Relaxed structures from a DFT study of Te on Se's site at the intrinsic stacking fault on (111) in ZnSe (F-43m)

They can include metastable forms and reference structures, such as a clean host or a free molecule. Learned potentials proposed many of the starting structures, and made any amorphous part.

A guest at one site (Se95TeZn96), relaxed in r2SCAN:
192
Lattice="12.0207 -6.9402 0 0 13.8803 0 0 0 26.1967" pbc="T T T"
Se 6.005 -3.467 2.435
Se 10.016 -3.47 2.435
Se 0 0 2.435
Se 4.008 0.001 2.435
Se 8.014 0 2.442
Se 2.005 3.47 2.435
Se 6.016 3.473 2.435
Se 10.018 3.469 2.435
Se 0 6.933 2.435
Se 4.007 6.94 2.442
Se 8.013 6.941 2.435
Se 2.003 10.409 2.435
Zn 8.008 -4.624 3.244
Zn 2.005 -1.157 3.249
Zn 0 2.314 3.249
Zn 4.013 2.316 3.244
Zn 10.016 5.783 3.249
Zn 0 9.247 3.244
Zn 6.009 -1.155 3.257
Zn 10.017 -1.159 3.257
Zn 8.016 2.314 3.257
Zn 2.004 5.781 3.257
Zn 6.012 5.785 3.257
Zn 4.005 9.254 3.257
Se 8.002 -4.62 5.694
Se 2.005 -1.157 5.7
Se 6.008 -1.155 5.711
Se 10.017 -1.161 5.711
Se 0 2.314 5.7
Se 4.02 2.32 5.694
Se 8.018 2.315 5.711
Se 2.004 5.779 5.711
Se 6.014 5.785 5.711
Se 10.017 5.783 5.7
Se 0 9.239 5.694
Se 4.004 9.255 5.711
Zn 10.004 -5.776 6.495
Zn 4.004 -2.312 6.529
Zn 8.011 -2.312 6.526
Zn 2.017 1.164 6.495
Zn 6.014 1.159 6.526
Zn 10.019 1.153 6.526
Zn 0 4.623 6.529
Zn 4.011 4.628 6.526
Zn 8.017 4.628 6.529
Zn 2.003 8.093 6.526
Zn 6.008 8.099 6.526
Zn 0.001 11.551 6.495
Se 9.996 -5.772 8.941
Se 2.026 1.168 8.941
Se 0.001 11.542 8.941
Se 4.003 -2.311 8.984
Se 8.009 -2.314 8.979
Se 6.014 1.161 8.979
Se 10.02 1.151 8.979
Se 0.001 4.621 8.984
Se 4.013 4.627 8.979
Se 8.019 4.629 8.984
Se 2.002 8.092 8.979
Se 6.008 8.101 8.979
Zn 0.001 0 9.661
Zn 6.006 -3.468 9.808
Zn 10.013 -3.471 9.803
Zn 4.01 0.004 9.803
Zn 8.014 -0.001 9.799
Zn 2.009 3.469 9.803
Zn 6.016 3.473 9.808
Zn 10.021 3.465 9.803
Zn 0.001 6.934 9.808
Zn 4.008 6.94 9.799
Zn 8.013 6.944 9.803
Zn 2.001 10.406 9.803
Se 6.003 -3.466 12.268
Se 9.995 -3.438 12.265
Te 0.001 -0.001 12.258
Se 4.047 0.003 12.265
Se 8.015 -0.001 12.258
Se 10.001 3.433 12.265
Se 2.027 3.503 12.265
Se 6.019 3.474 12.268
Se 0.001 6.93 12.268
Se 4.008 6.94 12.258
Se 7.975 6.943 12.265
Se 2.021 10.374 12.265
Zn 9.909 -5.721 13.137
Zn 4.001 -2.31 13.097
Zn 7.995 -2.298 13.096
Zn 10.014 1.131 13.096
Zn 2.113 1.219 13.138
Zn 6.035 1.165 13.096
Zn 0.001 4.618 13.097
Zn 4.027 4.642 13.096
Zn 8.021 4.63 13.097
Zn 2.008 8.072 13.096
Zn 5.987 8.105 13.096
Zn 0 11.44 13.138
Se 9.998 -5.773 15.585
Se 4.003 -2.311 15.556
Se 8.009 -2.311 15.555
Se 10.018 1.15 15.555
Se 2.024 1.168 15.585
Se 6.017 1.159 15.555
Se 0.001 4.621 15.556
Se 4.013 4.63 15.555
Se 8.019 4.629 15.556
Se 2.004 8.09 15.555
Se 6.006 8.1 15.555
Se 0.001 11.543 15.585
Zn 6.007 -3.468 16.374
Zn 10.012 -3.459 16.388
Zn 0.001 0 16.355
Zn 4.021 -0.001 16.388
Zn 8.014 -0.001 16.378
Zn 2.01 3.482 16.388
Zn 6.015 3.472 16.374
Zn 10.011 3.458 16.388
Zn 0.001 6.935 16.374
Zn 4.008 6.94 16.378
Zn 8.001 6.939 16.388
Zn 2.011 10.398 16.388
Se 6.011 -3.471 18.827
Se 10.017 -3.466 18.837
Se 0 0 18.815
Se 4.012 -0.002 18.837
Se 8.014 0 18.83
Se 2.005 3.475 18.837
Se 6.011 3.47 18.827
Se 10.014 3.466 18.837
Se 0 6.94 18.827
Se 4.007 6.94 18.83
Se 8.01 6.938 18.837
Se 2.008 10.407 18.837
Zn 8.013 -4.626 19.646
Zn 2.002 -1.156 19.641
Zn 6.014 -1.16 19.649
Zn 10.018 -1.153 19.649
Zn 0 2.311 19.641
Zn 4.009 2.314 19.646
Zn 8.01 2.311 19.649
Zn 2.003 5.788 19.649
Zn 6.007 5.781 19.649
Zn 10.02 5.784 19.641
Zn 0 9.252 19.646
Zn 4.011 9.251 19.649
Se 8.013 -4.627 22.099
Se 2.002 -1.156 22.094
Se 6.012 -1.157 22.1
Se 10.017 -1.156 22.1
Se 0 2.312 22.094
Se 4.008 2.314 22.099
Se 8.013 2.312 22.1
Se 2.004 5.784 22.101
Se 6.01 5.783 22.1
Se 10.019 5.784 22.094
Se 0 9.253 22.099
Se 4.008 9.253 22.101
Zn 10.018 -5.784 22.912
Zn 4.006 -2.313 22.911
Zn 8.014 -2.314 22.916
Zn 2.003 1.156 22.912
Zn 6.01 1.156 22.916
Zn 10.017 1.157 22.916
Zn 0 4.625 22.911
Zn 4.007 4.626 22.916
Zn 8.015 4.627 22.911
Zn 2.004 8.097 22.916
Zn 6.011 8.096 22.916
Zn 0 11.567 22.912
Se 10.017 -5.784 25.364
Se 4.005 -2.312 25.363
Se 8.013 -2.313 25.368
Se 2.004 1.157 25.364
Se 6.011 1.157 25.368
Se 10.017 1.156 25.368
Se 0 4.624 25.363
Se 4.008 4.627 25.368
Se 8.016 4.628 25.363
Se 2.004 8.096 25.368
Se 6.01 8.097 25.368
Se 0 11.567 25.364
Zn 6.008 -3.469 26.18
Zn 10.017 -3.47 26.18
Zn 0 0 26.18
Zn 4.007 0 26.18
Zn 8.014 0 26.186
Zn 2.004 3.47 26.18
Zn 6.013 3.472 26.18
Zn 10.018 3.47 26.18
Zn 0 6.937 26.18
Zn 4.007 6.94 26.186
Zn 8.014 6.94 26.18
Zn 2.003 10.41 26.18

A guest at one site (Se95TeZn96), relaxed in r2SCAN:
192
Lattice="12.0207 -6.9402 0 0 13.8803 0 0 0 26.1967" pbc="T T T"
Se 6.01 -3.47 2.439
Se 10.018 -3.47 2.443
Se 0 0 2.441
Se 4.007 0 2.441
Se 8.014 0.001 2.439
Se 2.004 3.47 2.441
Se 6.01 3.47 2.443
Se 10.018 3.47 2.439
Se 0 6.939 2.439
Se 4.008 6.939 2.439
Se 8.015 6.941 2.439
Se 2.004 10.41 2.443
Zn 8.013 -4.626 3.255
Zn 2.004 -1.156 3.257
Zn 6.011 -1.157 3.256
Zn 10.016 -1.156 3.255
Zn 0.001 2.313 3.257
Zn 4.007 2.313 3.257
Zn 8.016 2.314 3.255
Zn 2.004 5.784 3.256
Zn 6.012 5.784 3.255
Zn 10.017 5.783 3.256
Zn 0 9.252 3.255
Zn 4.007 9.252 3.255
Se 8.011 -4.625 5.707
Se 2.004 -1.157 5.709
Se 6.01 -1.157 5.709
Se 10.014 -1.155 5.707
Se 0 2.313 5.709
Se 4.007 2.313 5.709
Se 8.017 2.315 5.707
Se 2.004 5.783 5.709
Se 6.014 5.785 5.707
Se 10.018 5.784 5.709
Se 0 9.25 5.707
Se 4.007 9.25 5.707
Zn 10.014 -5.781 6.519
Zn 8.013 -2.313 6.527
Zn 12.017 -2.312 6.519
Zn 2.004 1.157 6.525
Zn 6.014 1.159 6.519
Zn 10.018 1.157 6.527
Zn 4.011 4.628 6.519
Zn 8.015 4.627 6.527
Zn 2.004 8.096 6.527
Zn 6.011 8.097 6.527
Zn 0.001 11.563 6.519
Zn 4.007 11.563 6.519
Se 10.01 -5.78 8.97
Se 8.015 -2.314 8.98
Se 12.014 -2.308 8.97
Se 2.004 1.157 8.976
Se 6.018 1.16 8.971
Se 10.018 1.157 8.979
Se 4.014 4.632 8.97
Se 8.013 4.626 8.98
Se 2.004 8.098 8.98
Se 6.011 8.097 8.979
Se 0 11.558 8.97
Se 4.008 11.558 8.97
Zn 6.012 -3.471 9.802
Zn 10.018 -3.471 9.804
Zn 4.019 -0.007 9.773
Zn 8.015 -0.001 9.802
Zn 2.003 3.484 9.773
Zn 6.01 3.47 9.805
Zn 10.016 3.469 9.802
Zn 0.001 6.942 9.802
Zn 4.007 6.942 9.802
Zn 8.013 6.939 9.802
Zn 12.009 6.933 9.773
Zn 2.004 10.411 9.804
Se 4.028 -0.012 12.225
Se 2.004 3.494 12.225
Se 12 6.928 12.225
Se 6.015 -3.471 12.261
Se 10.022 -3.473 12.265
Se 8.017 -0.003 12.261
Se 6.006 3.467 12.265
Se 10.013 3.469 12.261
Se 0.001 6.944 12.261
Se 4.006 6.945 12.261
Se 8.011 6.937 12.261
Se 2.004 10.416 12.265
Zn 2.003 1.157 12.952
Zn 4.012 -2.312 13.087
Zn 8.018 -2.316 13.089
Zn 6.012 1.151 13.087
Zn 10.017 1.157 13.085
Zn 0.004 4.631 13.087
Zn 4.003 4.631 13.087
Zn 8.01 4.625 13.089
Zn 12.016 4.628 13.087
Zn 2.003 8.101 13.089
Zn 6.011 8.097 13.085
Zn 10.016 8.092 13.087
Se 8.022 -2.318 15.548
Se 12.005 -2.277 15.548
Te 2.003 1.157 15.549
Se 6.05 1.153 15.548
Se 10.017 1.157 15.544
Se 8.006 4.622 15.548
Se 11.998 4.594 15.548
Se 4.023 4.663 15.548
Se 2.004 8.106 15.548
Se 6.011 8.097 15.544
Se 9.978 8.093 15.548
Se 4.03 11.535 15.548
Zn 10.024 -3.474 16.371
Zn 4.117 -0.063 16.42
Zn 8.037 -0.01 16.374
Zn 12.018 0.025 16.374
Zn 6.004 3.466 16.371
Zn 9.997 3.455 16.374
Zn 2.004 3.597 16.42
Zn 7.991 6.93 16.374
Zn 11.911 6.877 16.42
Zn 4.01 6.965 16.374
Zn 2.004 10.417 16.371
Zn 6.031 10.395 16.374
Se 6.018 -3.472 18.828
Se 10.019 -3.471 18.823
Se 8.019 -0.005 18.828
Se 6.009 3.469 18.824
Se 10.01 3.468 18.828
Se 0.002 6.947 18.828
Se 4.006 6.947 18.828
Se 8.009 6.935 18.828
Se 2.004 10.412 18.824
Se 4.029 -0.013 18.862
Se 2.004 3.495 18.862
Se 11.999 6.928 18.862
Zn 12.018 -4.625 19.646
Zn 10.024 -1.157 19.644
Zn 4.01 2.315 19.646
Zn 8.011 2.308 19.644
Zn 12.018 2.319 19.644
Zn 6.004 5.783 19.644
Zn 8.018 9.248 19.644
Zn 4.01 9.259 19.644
Zn 2.004 12.721 19.646
Zn 6.03 -1.168 19.669
Zn 2.004 5.805 19.669
Zn 9.998 5.772 19.668
Se 8.016 -4.629 22.097
Se 2.004 -1.157 22.101
Se 6.019 -1.161 22.115
Se 10.02 -1.158 22.097
Se 0 2.313 22.101
Se 4.008 2.314 22.101
Se 8.012 2.311 22.097
Se 2.004 5.793 22.115
Se 6.008 5.782 22.097
Se 10.009 5.779 22.115
Se 0 9.257 22.097
Se 4.008 9.256 22.098
Zn 10.018 -5.784 22.918
Zn 4.007 -2.313 22.918
Zn 8.023 -2.318 22.922
Zn 2.004 1.157 22.916
Zn 6.01 1.156 22.918
Zn 10.018 1.157 22.913
Zn 0.001 4.626 22.918
Zn 4.007 4.627 22.918
Zn 8.006 4.622 22.922
Zn 2.004 8.107 22.922
Zn 6.011 8.097 22.913
Zn 0 11.567 22.918
Se 10.018 -5.783 25.37
Se 4.007 -2.313 25.37
Se 8.017 -2.315 25.373
Se 2.004 1.157 25.369
Se 6.01 1.157 25.37
Se 10.018 1.157 25.366
Se 0 4.626 25.37
Se 4.007 4.626 25.37
Se 8.011 4.625 25.373
Se 2.004 8.1 25.373
Se 6.011 8.097 25.366
Se 0.001 11.567 25.37
Zn 6.011 -3.471 26.183
Zn 10.02 -3.471 26.189
Zn 0 0 26.185
Zn 4.007 0 26.185
Zn 8.015 0 26.184
Zn 2.004 3.47 26.185
Zn 6.009 3.469 26.189
Zn 10.017 3.47 26.184
Zn 0 6.941 26.184
Zn 4.008 6.941 26.184
Zn 8.014 6.94 26.184
Zn 2.004 10.412 26.189

A guest at one site (Se95TeZn96), relaxed in r2SCAN:
192
Lattice="12.0207 -6.9402 0 0 13.8803 0 0 0 26.1967" pbc="T T T"
Se 6.008 -3.469 2.438
Se 10.005 -3.463 2.422
Se 0 0 2.43
Se 4.008 0 2.43
Se 8.012 0.002 2.438
Se 2.004 3.471 2.43
Se 6.023 3.477 2.422
Se 10.02 3.471 2.438
Se 0 6.937 2.438
Se 4.008 6.937 2.438
Se 8.016 6.942 2.438
Se 2.004 10.396 2.422
Zn 12.007 -4.619 3.226
Zn 4.021 2.322 3.226
Zn 2.004 12.708 3.226
Zn 8.012 -4.625 3.254
Zn 6.009 -1.155 3.255
Zn 10.015 -1.155 3.254
Zn 8.016 2.316 3.254
Zn 2.004 5.782 3.255
Zn 6.014 5.785 3.254
Zn 10.019 5.785 3.255
Zn 0.001 9.251 3.254
Zn 4.007 9.251 3.254
Se 8.013 -4.625 5.708
Se 11.998 -4.614 5.673
Se 6.011 -1.157 5.711
Se 10.015 -1.157 5.708
Se 4.029 2.327 5.673
Se 8.015 2.315 5.708
Se 2.004 5.784 5.711
Se 6.013 5.784 5.708
Se 10.017 5.783 5.711
Se 0.001 9.252 5.708
Se 4.006 9.252 5.708
Se 2.004 12.698 5.673
Zn 2.003 1.157 6.385
Zn 4.01 -2.314 6.527
Zn 8.015 -2.313 6.531
Zn 6.012 1.155 6.527
Zn 10.017 1.157 6.522
Zn 0.001 4.63 6.527
Zn 4.006 4.629 6.527
Zn 8.013 4.627 6.531
Zn 12.018 4.626 6.527
Zn 2.004 8.098 6.531
Zn 6.011 8.097 6.522
Zn 10.015 8.095 6.527
Se 8.02 -2.316 8.986
Se 12.001 -2.279 8.983
Te 2.004 1.157 8.976
Se 6.05 1.157 8.983
Se 10.018 1.157 8.976
Se 8.008 4.624 8.986
Se 12.001 4.593 8.983
Se 4.027 4.661 8.983
Se 2.004 8.104 8.986
Se 6.011 8.097 8.976
Se 9.978 8.097 8.983
Se 4.027 11.533 8.983
Zn 10.021 -3.472 9.816
Zn 8.037 -0.007 9.811
Zn 12.016 0.024 9.811
Zn 6.007 3.468 9.816
Zn 10 3.454 9.811
Zn 7.991 6.933 9.811
Zn 4.012 6.964 9.811
Zn 2.003 10.415 9.816
Zn 6.029 10.394 9.811
Zn 4.117 -0.063 9.851
Zn 2.004 3.596 9.851
Zn 11.912 6.877 9.851
Se 6.015 -3.473 12.271
Se 10.021 -3.472 12.274
Se 4.027 -0.011 12.3
Se 8.019 -0.003 12.271
Se 2.004 3.493 12.3
Se 6.007 3.468 12.274
Se 10.012 3.467 12.271
Se 0 6.946 12.271
Se 4.007 6.946 12.271
Se 8.009 6.938 12.271
Se 12.001 6.929 12.3
Se 2.004 10.415 12.274
Zn 8.017 -2.315 13.097
Zn 12.013 -2.302 13.11
Zn 2.003 1.157 13.075
Zn 6.023 1.158 13.11
Zn 10.017 1.157 13.099
Zn 4.014 4.638 13.11
Zn 8.011 4.625 13.097
Zn 12.015 4.615 13.11
Zn 2.003 8.101 13.097
Zn 6.01 8.097 13.099
Zn 10.004 8.098 13.11
Zn 4.013 11.555 13.11
Se 2.004 1.157 15.542
Se 10.013 -5.781 15.564
Se 8.013 -2.313 15.555
Se 12.017 -2.311 15.564
Se 6.014 1.159 15.564
Se 10.017 1.157 15.556
Se 4.011 4.629 15.564
Se 8.015 4.628 15.555
Se 2.004 8.096 15.555
Se 6.011 8.097 15.556
Se 0 11.562 15.564
Se 4.007 11.562 15.564
Zn 6.013 -3.472 16.377
Zn 10.014 -3.468 16.38
Zn 0.002 0.001 16.369
Zn 4.005 0.001 16.369
Zn 8.017 -0.001 16.377
Zn 2.004 3.468 16.369
Zn 6.015 3.473 16.38
Zn 10.015 3.469 16.377
Zn 0 6.943 16.377
Zn 4.008 6.943 16.377
Zn 8.012 6.939 16.377
Zn 2.004 10.406 16.38
Se 6.011 -3.471 18.828
Se 10.016 -3.469 18.831
Se 0.001 0.001 18.822
Se 4.006 0.001 18.822
Se 8.015 0 18.828
Se 2.004 3.469 18.822
Se 6.012 3.471 18.831
Se 10.017 3.47 18.828
Se 0 6.941 18.828
Se 4.007 6.941 18.828
Se 8.013 6.94 18.828
Se 2.004 10.409 18.831
Zn 8.014 -4.627 19.645
Zn 2.004 -1.156 19.64
Zn 6.009 -1.156 19.639
Zn 10.018 -1.156 19.645
Zn 0.001 2.313 19.64
Zn 4.006 2.313 19.64
Zn 8.015 2.313 19.645
Zn 2.004 5.782 19.639
Zn 6.01 5.784 19.645
Zn 10.019 5.785 19.639
Zn 0 9.254 19.645
Zn 4.008 9.254 19.645
Se 8.013 -4.626 22.097
Se 2.004 -1.156 22.093
Se 6.009 -1.155 22.091
Se 10.017 -1.156 22.097
Se 0.001 2.313 22.093
Se 4.007 2.313 22.093
Se 8.015 2.314 22.097
Se 2.004 5.781 22.091
Se 6.011 5.784 22.097
Se 10.019 5.785 22.091
Se 0 9.253 22.097
Se 4.007 9.253 22.097
Zn 10.018 -5.783 22.909
Zn 4.007 -2.313 22.909
Zn 8.011 -2.312 22.908
Zn 2.004 1.157 22.909
Zn 6.011 1.157 22.909
Zn 10.018 1.157 22.914
Zn 0 4.627 22.909
Zn 4.007 4.627 22.909
Zn 8.017 4.629 22.908
Zn 2.004 8.094 22.908
Zn 6.011 8.097 22.914
Zn 0 11.567 22.909
Se 10.017 -5.782 25.361
Se 4.007 -2.314 25.361
Se 8.008 -2.31 25.36
Se 2.004 1.157 25.362
Se 6.011 1.158 25.361
Se 10.018 1.157 25.367
Se -0.001 4.627 25.361
Se 4.008 4.627 25.361
Se 8.02 4.63 25.36
Se 2.004 8.091 25.36
Se 6.011 8.097 25.367
Se 0.001 11.566 25.361
Zn 6.009 -3.469 26.182
Zn 10.012 -3.467 26.169
Zn -0.001 0 26.175
Zn 4.008 0 26.175
Zn 8.013 0.002 26.182
Zn 2.004 3.471 26.175
Zn 6.016 3.473 26.169
Zn 10.019 3.471 26.182
Zn 0 6.939 26.182
Zn 4.008 6.939 26.182
Zn 8.015 6.942 26.182
Zn 2.004 10.404 26.169

A guest at one site (Se95TeZn96), relaxed in r2SCAN:
192
Lattice="12.0207 -6.9402 0 0 13.8803 0 0 0 26.1967" pbc="T T T"
Se 6.016 -3.473 2.44
Se 9.999 -3.435 2.44
Te 0 0.001 2.439
Se 4.046 0 2.44
Se 8.014 0.001 2.434
Se 9.997 3.438 2.44
Se 2.022 3.505 2.44
Se 6.004 3.468 2.44
Se 0 6.948 2.44
Se 4.007 6.941 2.434
Se 7.975 6.94 2.44
Se 2.024 10.378 2.44
Zn 8.018 -4.628 3.264
Zn 2.113 -1.219 3.306
Zn 6.033 -1.165 3.263
Zn 10.013 -1.132 3.263
Zn 4.004 2.312 3.263
Zn 7.995 2.3 3.263
Zn 0 2.44 3.306
Zn 9.908 5.721 3.307
Zn 2.007 5.808 3.263
Zn 5.988 5.776 3.263
Zn 4.026 9.239 3.263
Zn 0 9.258 3.264
Se 8.015 -4.626 5.716
Se 6.016 -1.16 5.718
Se 10.019 -1.149 5.718
Se 4.006 2.314 5.716
Se 8.007 2.312 5.718
Se 2.002 5.791 5.718
Se 6.005 5.78 5.718
Se 0 9.256 5.716
Se 4.013 9.252 5.718
Se 2.025 -1.168 5.75
Se 0 2.339 5.75
Se 9.996 5.772 5.75
Zn 10.015 -5.781 6.535
Zn 8.02 -2.312 6.535
Zn 2.006 1.159 6.535
Zn 6.008 1.153 6.535
Zn 10.014 1.163 6.535
Zn 4.001 4.628 6.535
Zn 2.007 8.103 6.535
Zn 6.013 8.093 6.535
Zn 0 11.566 6.535
Zn 4.026 -2.323 6.558
Zn 0 4.649 6.558
Zn 7.995 4.617 6.558
Se 10.017 -5.782 8.99
Se 4.015 -2.317 9.004
Se 8.016 -2.313 8.988
Se 2.004 1.158 8.99
Se 6.009 1.156 8.988
Se 10.017 1.16 8.988
Se 0 4.637 9.004
Se 4.004 4.627 8.988
Se 8.006 4.623 9.004
Se 2.004 8.1 8.988
Se 6.012 8.096 8.988
Se 0 11.567 8.99
Zn 6.019 -3.474 9.817
Zn 10.018 -3.469 9.813
Zn 0 0.001 9.81
Zn 4.007 0.001 9.813
Zn 8.014 0.001 9.809
Zn 2.003 3.471 9.813
Zn 6.002 3.466 9.817
Zn 10.017 3.472 9.813
Zn 4.007 6.941 9.809
Zn 8.014 6.941 9.813
Zn 0 6.95 9.817
Zn 2.004 10.412 9.813
Se 6.013 -3.471 12.273
Se 10.017 -3.469 12.27
Se 0 0.001 12.269
Se 4.007 0.001 12.27
Se 8.014 0.001 12.268
Se 2.004 3.471 12.27
Se 6.008 3.47 12.273
Se 10.018 3.471 12.27
Se 0 6.944 12.273
Se 4.007 6.941 12.268
Se 8.014 6.941 12.27
Se 2.003 10.411 12.27
Zn 10.018 -5.783 13.093
Zn 4.007 -2.313 13.09
Zn 8.015 -2.311 13.094
Zn 2.003 1.157 13.093
Zn 6.011 1.156 13.094
Zn 10.016 1.158 13.094
Zn 0 4.628 13.09
Zn 4.006 4.629 13.094
Zn 8.013 4.627 13.09
Zn 2.005 8.098 13.094
Zn 6.01 8.096 13.094
Zn 0 11.568 13.093
Se 10.017 -5.782 15.55
Se 4.006 -2.312 15.547
Se 2.003 1.158 15.55
Se 0 4.627 15.547
Se 8.015 4.628 15.547
Se 0 11.568 15.55
Se 8.013 -2.311 15.551
Se 6.011 1.158 15.551
Se 10.017 1.157 15.551
Se 4.007 4.629 15.551
Se 2.004 8.097 15.551
Se 6.009 8.098 15.551
Zn 6.008 -3.468 16.365
Zn 10.017 -3.469 16.366
Zn 0 0.001 16.367
Zn 4.007 0.001 16.366
Zn 8.014 0.001 16.371
Zn 2.003 3.472 16.366
Zn 6.012 3.472 16.365
Zn 10.017 3.471 16.366
Zn 0 6.939 16.365
Zn 4.007 6.941 16.371
Zn 8.013 6.941 16.366
Zn 2.004 10.411 16.366
Se 6.005 -3.466 18.816
Se 10.016 -3.469 18.817
Se 0 0.001 18.818
Se 4.007 0.002 18.817
Se 8.014 0.001 18.823
Se 2.004 3.471 18.817
Se 6.015 3.474 18.816
Se 10.017 3.47 18.817
Se 0 6.935 18.816
Se 4.007 6.941 18.823
Se 8.013 6.942 18.817
Se 2.003 10.41 18.817
Zn 8.009 -4.623 19.626
Zn 2.004 -1.156 19.632
Zn 6.009 -1.155 19.638
Zn 10.017 -1.157 19.638
Zn 0 2.316 19.632
Zn 4.012 2.317 19.626
Zn 8.015 2.315 19.637
Zn 2.004 5.783 19.638
Zn 6.011 5.786 19.637
Zn 10.016 5.784 19.632
Zn 0 9.249 19.626
Zn 4.005 9.255 19.638
Se 8.002 -4.619 22.076
Se 2.004 -1.156 22.083
Se 6.008 -1.154 22.091
Se 10.017 -1.158 22.091
Se 0 2.315 22.083
Se 4.018 2.321 22.076
Se 8.016 2.315 22.091
Se 2.004 5.782 22.091
Se 6.012 5.786 22.091
Se 10.017 5.784 22.083
Se 0 9.241 22.076
Se 4.004 9.255 22.091
Zn 10.004 -5.775 22.88
Zn 4.005 -2.311 22.907
Zn 8.011 -2.311 22.907
Zn 2.017 1.165 22.88
Zn 6.013 1.159 22.907
Zn 10.017 1.155 22.907
Zn 0 4.626 22.907
Zn 4.009 4.629 22.907
Zn 8.016 4.629 22.907
Zn 2.003 8.095 22.907
Zn 6.008 8.1 22.907
Zn 0 11.553 22.88
Se 9.995 -5.77 25.327
Se 2.025 1.17 25.327
Se 0 11.543 25.327
Se 4.007 -2.313 25.362
Se 8.012 -2.312 25.361
Se 6.011 1.159 25.361
Se 10.018 1.156 25.361
Se 0 4.628 25.362
Se 4.009 4.628 25.361
Se 8.013 4.627 25.362
Se 2.003 8.096 25.361
Se 6.009 8.099 25.361
Zn 0 0.001 26.043
Zn 6.011 -3.47 26.182
Zn 10.019 -3.467 26.18
Zn 4.009 -0.002 26.18
Zn 8.014 0.001 26.176
Zn 2.002 3.474 26.18
Zn 6.01 3.471 26.183
Zn 10.014 3.471 26.18
Zn 0 6.942 26.183
Zn 4.007 6.941 26.176
Zn 8.012 6.939 26.18
Zn 2.006 10.411 26.18
